Relaxed structures from a DFT study of these cases:
- bis(ethylcyclopentadienyl)ruthenium adsorbed on a full inhibitor layer of (dimethylamino)trimethylsilane (bound by SiMe3(NMe2) + H* → SiC3H9* + C2H7N; 3.9 per nm²), less one molecule per cell, on amorphous Ta2O5 with 4.7 OH per nm²
- bis(ethylcyclopentadienyl)ruthenium adsorbed on a full inhibitor layer of (dimethylamino)trimethylsilane (bound by SiMe3(NMe2) + H* → SiC3H9* + C2H7N; 3.9 per nm²) on amorphous Ta2O5 with 4.7 OH per nm²
- the reaction O-[C3H9Si]* + Ru(EtCp)2 → O-Ru(EtCp)* + [C3H9Si]EtCp (Ru(EtCp)2 = bis(ethylcyclopentadienyl)ruthenium) at a full inhibitor layer of (dimethylamino)trimethylsilane (bound by SiMe3(NMe2) + H* → SiC3H9* + C2H7N; 3.9 per nm²), less one molecule per cell, on amorphous Ta2O5 with 4.7 OH per nm²
- the reaction O-[C3H9Si]* + Ru(EtCp)2 → O-Ru(EtCp)* + [C3H9Si]EtCp (Ru(EtCp)2 = bis(ethylcyclopentadienyl)ruthenium) at a full inhibitor layer of (dimethylamino)trimethylsilane (bound by SiMe3(NMe2) + H* → SiC3H9* + C2H7N; 3.9 per nm²) on amorphous Ta2O5 with 4.7 OH per nm²
- the reaction O-H* + Ru(EtCp)2 → O-Ru(EtCp)* + EtCpH (Ru(EtCp)2 = bis(ethylcyclopentadienyl)ruthenium) at a full inhibitor layer of (dimethylamino)trimethylsilane (bound by SiMe3(NMe2) + H* → SiC3H9* + C2H7N; 3.9 per nm²), less one molecule per cell, on amorphous Ta2O5 with 4.7 OH per nm²
- the reaction O-H* + Ru(EtCp)2 → O-Ru(EtCp)* + EtCpH (Ru(EtCp)2 = bis(ethylcyclopentadienyl)ruthenium) at a full inhibitor layer of (dimethylamino)trimethylsilane (bound by SiMe3(NMe2) + H* → SiC3H9* + C2H7N; 3.9 per nm²) on amorphous Ta2O5 with 4.7 OH per nm²

They can include metastable forms and reference structures, such as a clean host or a free molecule. Learned potentials proposed many of the starting structures, and made any amorphous part.

A slab (C26H62O66RuSi4Ta24), relaxed in r2SCAN+rVV10 with the first 49 atoms held:
183
Lattice="11.1278 0 0 -0.443 11.4116 0 0 0 32.5" pbc="T T F"
H 3.724 9.519 6
H 2.882 7.387 6.176
O 2.842 9.295 6.318
O 2.924 6.495 6.567
H 0.595 9.244 6.573
H 1.854 0.684 7.546
O 0.745 9.534 7.479
H 6.773 5.905 7.679
O 9.882 7.999 7.74
O 7.698 6.181 7.752
O 4.599 10.291 7.785
O 2.536 0.328 8.125
O 4.84 5.154 8.054
Ta 2.679 9.712 8.248
Ta 3.183 6.081 8.387
O 7.596 0.341 8.471
O 9.711 10.951 8.577
H 5.228 4.593 8.747
O 1.61 5.16 8.701
O 10.525 2.332 8.774
O 10.202 5.142 8.752
Ta 9.133 6.652 8.841
O 3.209 7.957 8.753
Ta 5.841 0.005 9.033
O 1.934 2.64 8.963
Ta 10.502 9.309 9.037
O 4.866 1.625 9.154
Ta 9.224 1.087 9.33
Ta 0.371 3.85 9.551
O 7.918 2.576 9.663
O 1.227 9.525 9.707
Ta 3.028 1.444 9.814
O 8.508 8.423 9.819
O 3.427 10.754 9.916
O -0.254 7.551 10.129
O 3.652 5.793 10.381
O 8.093 5.995 10.474
O 5.946 4.169 10.618
O 5.814 10.594 10.649
Ta 7.89 4.029 10.814
O 9.86 3.814 10.904
O 9.649 0.663 11.041
O 5.704 8.032 10.97
O 10.435 9.963 11.014
O 1.763 1.004 11.234
O 3.557 2.826 11.165
O 1.224 3.877 11.188
Ta 7.494 7.897 11.373
O 2.809 8.551 11.393
Ta 4.314 4.599 11.544
Ta 0.81 8.417 11.558
Ta 4.37 9.526 11.6
Ta -0.189 11.404 12.195
O 1.256 6.781 12.451
O 7.715 9.403 12.456
O 3.781 11.235 12.499
O -0.064 2.031 12.586
O 7.99 3.49 12.589
Ta 1.925 2.749 12.722
O 10.218 8.085 12.737
O 1.002 9.982 12.717
O 2.897 4.648 12.934
O 5.371 5.472 12.89
Ta 9.993 3.577 13.026
O 9.91 5.419 13
O 7.676 6.826 13.012
O 4.819 9.036 13.35
O 1.662 0.89 13.749
O 3.572 2.355 13.68
O 9.731 11.077 13.661
O 0.754 3.939 13.82
Ta 3.532 0.448 14.071
Ta 1.751 5.843 14.079
Ta 9.636 7.006 14.093
O 6.792 11.407 14.143
Ta 8.218 10.167 14.156
Ta 6.471 5.932 14.318
O 2.912 7.303 14.467
O 9.376 3.246 14.837
O 0.124 6.597 14.957
O 8.649 8.477 14.964
O 2.967 10.162 15.016
O 8.3 5.713 15.196
O 5.547 7.164 15.235
Ta 4.061 8.612 15.156
O 6.283 4.267 15.294
O 4.956 0.849 15.397
H 0.239 11.063 15.602
O 2.396 5.022 15.687
H -0.114 9.37 15.946
O 5.76 9.706 15.868
Ta 6.658 0.37 15.975
H 1.647 1.993 16.049
Ta 7.986 3.847 15.991
O 8.24 10.922 16.09
O 7.396 2.075 16.372
C -0.068 10.369 16.385
H 3.38 2.103 16.476
H 6.021 9.305 16.709
C 2.365 2.346 16.794
H 10.931 4.128 16.878
H 10.436 1.88 17.004
O 3.699 8.353 17.022
Si 2.203 4.178 17.073
H 7.576 7.399 17.136
H 0.721 10.353 17.138
Si 9.487 10.903 17.209
H 2.652 11.068 17.53
C 0.47 4.532 17.646
H 6.023 6.705 17.625
H 2.17 1.806 17.725
H 0.276 5.601 17.706
C 10.147 1.23 17.835
O 8.231 4.446 17.76
O 6.042 11.285 17.841
H 4.505 4.327 17.867
H 0.843 8.001 17.867
C 7.004 7.024 17.987
C 3.553 4.709 18.247
H 9.131 8.696 18.23
H 9.242 1.635 18.287
H 3.632 5.797 18.292
Si 3.101 8.827 18.486
C 2.893 10.681 18.52
H 6.714 0.461 18.573
H 10.95 1.275 18.576
H 0.205 4.065 18.596
C 9.087 9.724 18.59
H 6.843 7.853 18.681
C 1.473 7.954 18.758
H 3.824 11.158 18.831
Si 7.867 5.644 18.88
H 1.629 6.902 19.003
H 8.097 9.904 19.014
H 10.125 6.709 19.062
H 2.096 10.982 19.207
H 3.41 4.325 19.261
H 9.83 9.823 19.386
H 0.923 8.408 19.587
C 9.416 6.221 19.729
H 7.836 2.482 19.837
H 5.852 4.473 19.776
H 4.552 7.294 19.834
H 5.197 8.949 19.776
C 4.285 8.352 19.85
C 6.727 4.974 20.192
H 9.932 5.394 20.221
C 7.428 1.616 20.337
H 5.215 2.001 20.308
H 9.135 6.948 20.499
C 6.04 1.362 20.587
H 9.25 0.413 20.812
H 6.363 5.826 20.777
H 3.829 8.568 20.822
C 8.177 0.514 20.855
H 7.22 4.288 20.884
C 5.945 0.098 21.249
H 7.061 8.881 21.193
C 6.821 10.974 21.416
H 4.587 11.027 21.557
H 9.329 9.674 21.786
C 7.167 9.634 21.986
Ru 7.095 1.475 22.481
C 8.574 9.55 22.565
H 6.428 9.37 22.747
H 8.744 8.581 23.036
H 8.785 3.741 23.229
H 6.113 4.121 23.215
H 8.732 10.332 23.31
C 8.044 3.067 23.633
C 6.631 3.27 23.628
H 4.879 10.552 24.139
C 8.303 1.812 24.263
C 6.023 2.141 24.256
H 9.276 1.372 24.423
H 4.963 1.998 24.399
C 7.054 1.229 24.654
H 7.231 10.668 25.116
C 5.076 10.702 25.202
C 6.435 11.359 25.407
H 4.271 11.319 25.605
H 5.031 9.734 25.703
H 7.026 0.144 26.476

A slab (C26H62O66RuSi4Ta24), relaxed in r2SCAN+rVV10 with the first 49 atoms held:
183
Lattice="11.1278 0 0 -0.443 11.4116 0 0 0 32.5" pbc="T T F"
H 3.724 9.519 6
H 2.882 7.387 6.176
O 2.842 9.295 6.318
O 2.924 6.495 6.567
H 0.595 9.244 6.573
H 1.854 0.684 7.546
O 0.745 9.534 7.479
H 6.773 5.905 7.679
O 9.882 7.999 7.74
O 7.698 6.181 7.752
O 4.599 10.291 7.785
O 2.536 0.328 8.125
O 4.84 5.154 8.054
Ta 2.679 9.712 8.248
Ta 3.183 6.081 8.387
O 7.596 0.341 8.471
O 9.711 10.951 8.577
H 5.228 4.593 8.747
O 1.61 5.16 8.701
O 10.525 2.332 8.774
O 10.202 5.142 8.752
Ta 9.133 6.652 8.841
O 3.209 7.957 8.753
Ta 5.841 0.005 9.033
O 1.934 2.64 8.963
Ta 10.502 9.309 9.037
O 4.866 1.625 9.154
Ta 9.224 1.087 9.33
Ta 0.371 3.85 9.551
O 7.918 2.576 9.663
O 1.227 9.525 9.707
Ta 3.028 1.444 9.814
O 8.508 8.423 9.819
O 3.427 10.754 9.916
O -0.254 7.551 10.129
O 3.652 5.793 10.381
O 8.093 5.995 10.474
O 5.946 4.169 10.618
O 5.814 10.594 10.649
Ta 7.89 4.029 10.814
O 9.86 3.814 10.904
O 9.649 0.663 11.041
O 5.704 8.032 10.97
O 10.435 9.963 11.014
O 1.763 1.004 11.234
O 3.557 2.826 11.165
O 1.224 3.877 11.188
Ta 7.494 7.897 11.373
O 2.809 8.551 11.393
Ta 4.32 4.61 11.554
Ta 0.811 8.417 11.556
Ta 4.376 9.518 11.609
Ta -0.194 11.403 12.2
O 1.234 6.78 12.447
O 7.717 9.423 12.429
O 3.78 11.221 12.504
O -0.051 2.029 12.567
O 8.001 3.494 12.587
Ta 1.942 2.732 12.714
O 10.197 8.099 12.726
O 0.994 9.979 12.724
O 2.904 4.626 12.944
O 5.357 5.511 12.905
Ta 10.022 3.585 12.989
O 9.916 5.432 13
O 7.662 6.834 13.013
O 4.821 9.01 13.351
O 3.577 2.324 13.68
O 9.718 11.114 13.671
O 1.648 0.884 13.76
O 0.76 3.933 13.803
Ta 3.507 0.416 14.072
Ta 1.728 5.822 14.072
Ta 9.628 7.017 14.083
Ta 8.204 10.178 14.126
O 6.719 11.339 14.155
Ta 6.457 5.96 14.347
O 2.989 7.21 14.378
O 9.421 3.219 14.797
O 0.12 6.643 14.945
O 8.6 8.489 14.938
O 2.926 10.108 14.98
O 8.304 5.712 15.182
Ta 4.016 8.567 15.154
O 6.275 4.298 15.292
O 5.588 7.199 15.331
O 4.884 0.794 15.446
O 2.281 5.054 15.728
H 0.089 11.107 15.809
Ta 8.02 3.819 15.908
Ta 6.61 0.35 15.993
H -0.138 9.364 15.982
O 5.61 9.692 15.996
O 8.138 10.861 16.101
O 7.372 2.058 16.214
H 1.459 2.183 16.184
H 6.255 9.083 16.376
C -0.194 10.319 16.511
H 3.198 2.145 16.574
C 2.213 2.466 16.925
O 3.453 8.244 16.952
Si 2.191 4.312 17.185
H 0.561 10.298 17.297
Si 9.295 10.673 17.304
H 2.528 11.012 17.352
H 0.216 5.754 17.539
H 10.188 1.666 17.593
H 4.58 4.583 17.636
O 8.42 4.214 17.683
H 10.936 4.063 17.828
H 8.571 8.369 17.758
O 6.502 0.093 17.91
H 1.993 1.926 17.85
C 0.578 4.822 17.98
C 3.67 4.859 18.177
C 9.862 0.857 18.253
H 3.672 5.946 18.273
H 0.759 8.143 18.266
C 2.874 10.716 18.342
H 5.833 10.671 18.328
Si 3.105 8.868 18.438
C 8.755 9.25 18.38
H 3.786 11.28 18.536
H 8.904 1.135 18.693
H 5.812 3.019 18.676
H 6.356 6.187 18.7
H 7.847 9.478 18.943
C 1.525 8.083 19.043
H 5.5 8.602 19.038
H 10.603 0.768 19.054
H 0.673 4.98 19.056
H 9.532 8.988 19.103
H 2.127 11.045 19.071
H 3.709 4.413 19.176
Si 7.847 4.305 19.259
H 7.896 6.774 19.342
H 1.657 7.03 19.29
H 6.988 1.986 19.464
C 6.557 2.988 19.473
C 7.129 6.005 19.45
C 4.548 8.464 19.562
H 4.532 7.424 19.893
H 1.145 8.597 19.93
H 3.681 1.895 19.967
H 1.313 3.177 20.069
H 9.817 3.127 20.18
H 6.025 3.118 20.421
C 9.262 4.032 20.434
H 9.959 4.871 20.437
H 6.669 6.134 20.434
H 5.462 0.379 20.548
H 4.561 9.097 20.451
C 2.925 1.764 20.726
C 1.669 2.445 20.777
H 2.809 6.072 21.015
H 8.871 3.914 21.449
C 5.449 0.254 21.632
H 3.331 10.318 21.68
C 2.994 0.859 21.835
C 0.956 1.969 21.919
H 5.008 4.73 21.897
H 5.745 10.904 21.889
H 1.342 6.016 21.975
C 2.427 6.151 22.037
H 2.298 8.32 21.998
H 5.761 1.202 22.074
C 3.623 11.274 22.132
H -0.028 2.286 22.228
C 1.771 0.995 22.568
Ru 2.811 2.909 22.574
C 2.745 7.533 22.608
H 3.823 7.702 22.642
C 4.318 4.48 22.69
C 3.02 5.059 22.863
H 3.648 11.096 23.211
H 1.512 0.436 23.455
H 2.36 7.631 23.625
C 4.542 3.543 23.745
H 5.435 2.958 23.9
C 2.451 4.478 24.04
H 1.481 4.718 24.45
C 3.384 3.542 24.581
H 3.247 2.952 25.473

A slab (C12H44O66Si4Ta24), relaxed in r2SCAN+rVV10 with the first 49 atoms held:
150
Lattice="11.1278 0 0 -0.443 11.4116 0 0 0 27.5" pbc="T T F"
H 3.724 9.519 6
H 2.882 7.387 6.176
O 2.842 9.295 6.318
O 2.924 6.495 6.567
H 0.595 9.244 6.573
H 1.854 0.684 7.546
O 0.745 9.534 7.479
H 6.773 5.905 7.679
O 9.882 7.999 7.74
O 7.698 6.181 7.752
O 4.599 10.291 7.785
O 2.536 0.328 8.125
O 4.84 5.154 8.054
Ta 2.679 9.712 8.248
Ta 3.183 6.081 8.387
O 7.596 0.341 8.471
O 9.711 10.951 8.577
H 5.228 4.593 8.747
O 1.61 5.16 8.701
O 10.525 2.332 8.774
O 10.202 5.142 8.752
Ta 9.133 6.652 8.841
O 3.209 7.957 8.753
Ta 5.841 0.005 9.033
O 1.934 2.64 8.963
Ta 10.502 9.309 9.037
O 4.866 1.625 9.154
Ta 9.224 1.087 9.33
Ta 0.371 3.85 9.551
O 7.918 2.576 9.663
O 1.227 9.525 9.707
Ta 3.028 1.444 9.814
O 8.508 8.423 9.819
O 3.427 10.754 9.916
O -0.254 7.551 10.129
O 3.652 5.793 10.381
O 8.093 5.995 10.474
O 5.946 4.169 10.618
O 5.814 10.594 10.649
Ta 7.89 4.029 10.814
O 9.86 3.814 10.904
O 9.649 0.663 11.041
O 5.704 8.032 10.97
O 10.435 9.963 11.014
O 1.763 1.004 11.234
O 3.557 2.826 11.165
O 1.224 3.877 11.188
Ta 7.494 7.897 11.373
O 2.809 8.551 11.393
Ta 4.319 4.61 11.555
Ta 0.811 8.418 11.557
Ta 4.375 9.516 11.61
Ta -0.192 11.404 12.198
O 7.717 9.423 12.427
O 1.242 6.786 12.455
O 3.781 11.22 12.503
O -0.05 2.029 12.566
O 8.001 3.494 12.586
Ta 1.942 2.735 12.716
O 10.2 8.1 12.727
O 0.999 9.982 12.721
O 2.903 4.632 12.945
O 5.356 5.51 12.906
Ta 10.023 3.587 12.985
O 9.914 5.434 12.995
O 7.66 6.836 13.015
O 4.81 9.004 13.357
O 3.58 2.329 13.68
O 9.728 11.108 13.672
O 1.652 0.888 13.761
O 0.758 3.936 13.799
Ta 3.513 0.421 14.071
Ta 1.724 5.825 14.081
Ta 9.625 7.018 14.083
Ta 8.208 10.18 14.122
O 6.741 11.36 14.144
Ta 6.455 5.958 14.349
O 2.965 7.226 14.429
O 9.426 3.221 14.796
O 0.113 6.636 14.948
O 8.602 8.49 14.937
O 2.932 10.12 14.992
O 8.304 5.716 15.184
Ta 4.023 8.579 15.168
O 6.282 4.295 15.292
O 5.575 7.187 15.335
O 4.904 0.797 15.429
O 2.272 5.034 15.723
H 0.129 11.066 15.801
Ta 8.032 3.823 15.909
Ta 6.628 0.357 15.984
H -0.136 9.329 15.973
O 5.652 9.695 15.956
O 8.159 10.869 16.093
O 7.386 2.063 16.224
H 1.571 2.137 16.255
H 6.264 9.094 16.397
C -0.173 10.284 16.502
H 3.329 2.15 16.556
C 2.356 2.455 16.949
O 3.511 8.306 16.996
Si 2.291 4.301 17.186
H 0.579 10.244 17.29
Si 9.318 10.666 17.288
H 2.543 11.049 17.418
H 4.694 4.599 17.508
H 10.258 1.653 17.571
H -0.102 4.08 17.738
O 8.447 4.213 17.683
H 8.579 8.371 17.753
O 6.499 0.087 17.894
H 2.197 1.931 17.895
H 0.408 5.757 17.907
C 0.712 4.723 18.08
C 3.811 4.918 18.069
H 3.815 6.009 18.081
C 9.897 0.855 18.228
H 5.791 10.681 18.32
H 0.816 8.129 18.448
C 8.768 9.254 18.372
C 2.87 10.75 18.413
Si 3.167 8.906 18.493
H 8.933 1.158 18.639
H 3.756 11.344 18.645
H 5.839 2.991 18.75
H 6.375 6.18 18.665
H 7.86 9.49 18.932
H 10.611 0.758 19.05
H 3.9 4.549 19.094
H 9.542 8.989 19.098
H 2.088 11.038 19.121
H 0.817 4.569 19.157
C 1.649 8.05 19.152
H 5.578 8.771 19.179
Si 7.88 4.313 19.26
H 1.835 6.989 19.327
C 7.131 6.003 19.435
H 7.891 6.782 19.351
H 7.054 1.977 19.501
C 6.616 2.975 19.516
C 4.607 8.553 19.635
H 4.636 7.501 19.923
H 1.336 8.498 20.099
H 9.872 3.192 20.211
C 9.306 4.099 20.431
H 9.991 4.947 20.387
H 6.644 6.116 20.406
H 6.126 3.115 20.485
H 4.525 9.149 20.549
H 8.928 4.021 21.454

A slab (C12H44O66Si4Ta24), relaxed in r2SCAN+rVV10 with the first 49 atoms held:
150
Lattice="11.1278 0 0 -0.443 11.4116 0 0 0 27.5" pbc="T T F"
H 3.724 9.519 6
H 2.882 7.387 6.176
O 2.842 9.295 6.318
O 2.924 6.495 6.567
H 0.595 9.244 6.573
H 1.854 0.684 7.546
O 0.745 9.534 7.479
H 6.773 5.905 7.679
O 9.882 7.999 7.74
O 7.698 6.181 7.752
O 4.599 10.291 7.785
O 2.536 0.328 8.125
O 4.84 5.154 8.054
Ta 2.679 9.712 8.248
Ta 3.183 6.081 8.387
O 7.596 0.341 8.471
O 9.711 10.951 8.577
H 5.228 4.593 8.747
O 1.61 5.16 8.701
O 10.525 2.332 8.774
O 10.202 5.142 8.752
Ta 9.133 6.652 8.841
O 3.209 7.957 8.753
Ta 5.841 0.005 9.033
O 1.934 2.64 8.963
Ta 10.502 9.309 9.037
O 4.866 1.625 9.154
Ta 9.224 1.087 9.33
Ta 0.371 3.85 9.551
O 7.918 2.576 9.663
O 1.227 9.525 9.707
Ta 3.028 1.444 9.814
O 8.508 8.423 9.819
O 3.427 10.754 9.916
O -0.254 7.551 10.129
O 3.652 5.793 10.381
O 8.093 5.995 10.474
O 5.946 4.169 10.618
O 5.814 10.594 10.649
Ta 7.89 4.029 10.814
O 9.86 3.814 10.904
O 9.649 0.663 11.041
O 5.704 8.032 10.97
O 10.435 9.963 11.014
O 1.763 1.004 11.234
O 3.557 2.826 11.165
O 1.224 3.877 11.188
Ta 7.494 7.897 11.373
O 2.809 8.551 11.393
Ta 4.322 4.61 11.553
Ta 0.813 8.418 11.555
Ta 4.375 9.518 11.611
Ta -0.192 11.404 12.201
O 1.238 6.776 12.437
O 7.731 9.419 12.431
O 3.777 11.226 12.497
O -0.055 2.028 12.568
O 8.002 3.489 12.585
Ta 1.94 2.734 12.713
O 10.217 8.111 12.748
O 1.005 9.987 12.718
O 2.9 4.63 12.931
O 5.357 5.503 12.914
Ta 10.023 3.59 12.983
O 9.912 5.439 12.979
O 7.663 6.832 13.011
O 4.809 9.021 13.359
O 3.578 2.335 13.681
O 9.745 11.105 13.695
O 1.651 0.893 13.761
O 0.757 3.936 13.801
Ta 3.514 0.427 14.066
Ta 1.733 5.823 14.064
Ta 9.635 7.007 14.083
Ta 8.227 10.161 14.131
O 6.756 11.327 14.16
Ta 6.455 5.969 14.352
O 2.951 7.251 14.393
O 9.421 3.249 14.792
O 8.589 8.464 14.937
O 0.119 6.598 14.951
O 2.92 10.136 15.008
O 8.306 5.723 15.184
Ta 4 8.586 15.166
O 6.284 4.317 15.317
O 5.574 7.215 15.32
O 4.919 0.8 15.408
O 2.368 5.025 15.67
H 0.044 10.128 15.697
Ta 8.034 3.835 15.925
Ta 6.629 0.357 15.993
O 5.595 9.713 16.017
O 8.135 10.806 16.132
O 7.405 2.065 16.188
H 1.724 2.083 16.264
H 6.267 9.099 16.336
H 3.483 2.183 16.534
H 10.564 1.625 16.621
H 10.628 8.744 16.659
C -0.312 9.819 16.684
C 2.505 2.454 16.934
O 3.456 8.246 16.973
Si 2.407 4.3 17.135
Si 9.353 10.797 17.291
H 0.51 9.989 17.383
H 2.479 10.925 17.458
C 10.276 1.157 17.567
H -0.007 4.196 17.597
H 4.806 4.433 17.598
O 8.479 4.245 17.685
H 0.61 5.834 17.811
O 6.478 0.188 17.909
H 2.39 1.949 17.897
H 4.025 5.979 17.928
H 9.442 1.721 17.988
C 0.827 4.781 17.994
C 3.919 4.898 18.036
H -0.005 1.237 18.253
H 9.281 6.874 18.398
C 2.872 10.663 18.442
H 5.866 10.785 18.388
Si 3.304 8.843 18.501
H 3.724 11.319 18.622
H 5.787 8.682 18.721
H 8.171 9.096 18.652
H 0.993 8.048 18.909
C 8.704 10.027 18.86
H 0.872 4.62 19.073
H 3.896 4.648 19.099
H 2.104 10.9 19.184
Si 8.513 4.708 19.294
H 6.188 5.546 19.372
C 9.293 6.4 19.383
C 1.959 7.923 19.404
C 4.933 8.565 19.394
H 8.03 10.7 19.392
H 2.17 6.854 19.466
H 9.534 9.776 19.526
H 10.329 6.37 19.719
H 6.25 3.832 19.782
H 4.99 7.55 19.795
H 10.42 3.211 19.887
C 6.764 4.788 19.904
H 8.732 7.042 20.066
H 5.063 9.256 20.231
H 8.865 2.481 20.299
C 9.425 3.418 20.278
H 1.863 8.309 20.424
H 6.755 5.044 20.967
H 9.531 3.764 21.31

A slab (C12H44O66Si4Ta24), relaxed in r2SCAN+rVV10 with the first 49 atoms held:
150
Lattice="11.1278 0 0 -0.443 11.4116 0 0 0 27.5" pbc="T T F"
H 3.724 9.519 6
H 2.882 7.387 6.176
O 2.842 9.295 6.318
O 2.924 6.495 6.567
H 0.595 9.244 6.573
H 1.854 0.684 7.546
O 0.745 9.534 7.479
H 6.773 5.905 7.679
O 9.882 7.999 7.74
O 7.698 6.181 7.752
O 4.599 10.291 7.785
O 2.536 0.328 8.125
O 4.84 5.154 8.054
Ta 2.679 9.712 8.248
Ta 3.183 6.081 8.387
O 7.596 0.341 8.471
O 9.711 10.951 8.577
H 5.228 4.593 8.747
O 1.61 5.16 8.701
O 10.525 2.332 8.774
O 10.202 5.142 8.752
Ta 9.133 6.652 8.841
O 3.209 7.957 8.753
Ta 5.841 0.005 9.033
O 1.934 2.64 8.963
Ta 10.502 9.309 9.037
O 4.866 1.625 9.154
Ta 9.224 1.087 9.33
Ta 0.371 3.85 9.551
O 7.918 2.576 9.663
O 1.227 9.525 9.707
Ta 3.028 1.444 9.814
O 8.508 8.423 9.819
O 3.427 10.754 9.916
O -0.254 7.551 10.129
O 3.652 5.793 10.381
O 8.093 5.995 10.474
O 5.946 4.169 10.618
O 5.814 10.594 10.649
Ta 7.89 4.029 10.814
O 9.86 3.814 10.904
O 9.649 0.663 11.041
O 5.704 8.032 10.97
O 10.435 9.963 11.014
O 1.763 1.004 11.234
O 3.557 2.826 11.165
O 1.224 3.877 11.188
Ta 7.494 7.897 11.373
O 2.809 8.551 11.393
Ta 4.317 4.611 11.555
Ta 0.813 8.413 11.563
Ta 4.377 9.511 11.615
Ta -0.199 11.405 12.199
O 7.729 9.406 12.449
O -0.06 2.027 12.55
O 1.263 6.792 12.487
O 3.755 11.198 12.497
O 8 3.501 12.587
Ta 1.938 2.726 12.709
O 10.218 8.101 12.734
O 1.011 9.986 12.711
O 5.35 5.542 12.883
Ta 10.028 3.587 12.977
O 2.91 4.62 12.965
O 9.931 5.434 12.979
O 7.677 6.827 13.002
O 4.817 9.009 13.372
O 3.56 2.292 13.66
O 9.741 11.085 13.689
O 1.611 0.878 13.754
O 0.758 3.925 13.804
Ta 3.461 0.377 14.06
Ta 1.727 5.808 14.109
Ta 9.635 7.007 14.077
O 6.753 11.34 14.12
Ta 8.226 10.159 14.154
Ta 6.462 5.963 14.325
O 2.972 7.201 14.484
O 9.416 3.197 14.775
O 8.615 8.464 14.946
O 0.111 6.618 14.956
O 2.918 10.091 15.005
O 6.272 4.284 15.234
O 8.305 5.696 15.157
Ta 4.043 8.563 15.184
O 5.6 7.193 15.322
O 4.892 0.8 15.354
O 2.22 5.021 15.782
Ta 6.595 0.354 15.93
Ta 8.012 3.802 15.87
H 0.134 10.534 15.905
H 1.567 2.085 16.018
O 5.636 9.74 16.001
O 8.146 10.876 16.111
O 7.357 2.059 16.224
H 3.334 2.026 16.286
H 10.645 8.975 16.471
C 2.375 2.313 16.716
H 5.949 9.322 16.812
C -0.319 10.015 16.755
H 10.436 1.768 16.901
O 3.63 8.299 17.033
Si 2.398 4.123 17.14
H 4.841 4.385 17.278
H 9.008 7.4 17.312
H 10.462 6.415 17.432
H 2.267 10.922 17.41
Si 9.271 10.863 17.355
H 2.222 1.719 17.618
O 8.443 4.268 17.619
H 0.408 10.015 17.568
C 10.114 1.218 17.789
O 6.429 0.103 17.867
H 0.041 4.058 17.874
C 4.005 4.597 17.948
C 9.622 6.813 18
H 9.266 1.749 18.228
H 4.021 5.667 18.17
H 6.419 6.568 18.2
C 0.983 4.383 18.322
C 2.81 10.73 18.334
H 3.721 11.33 18.312
H 6.718 0.82 18.438
H 1.063 7.77 18.393
H 10.935 1.251 18.51
Si 3.237 8.928 18.514
H 8.039 9.082 18.593
H 0.871 5.409 18.665
Si 8.577 5.485 18.762
H 10.012 7.495 18.757
H 4.162 4.047 18.88
C 8.569 10 18.855
C 6.892 6.173 19.104
H 1.157 3.751 19.199
C 1.802 7.943 19.176
H 2.193 11.07 19.172
H 5.575 9.234 19.318
H 7.874 10.638 19.4
H 6.214 5.437 19.54
H 2.137 6.972 19.546
H 9.383 9.725 19.533
C 4.662 8.775 19.703
H 6.987 7 19.812
H 4.868 7.738 19.965
H 1.309 8.464 20.002
H 10.25 4.314 20.185
C 9.245 4.711 20.314
H 8.592 3.895 20.632
H 4.403 9.308 20.624
H 9.269 5.447 21.122
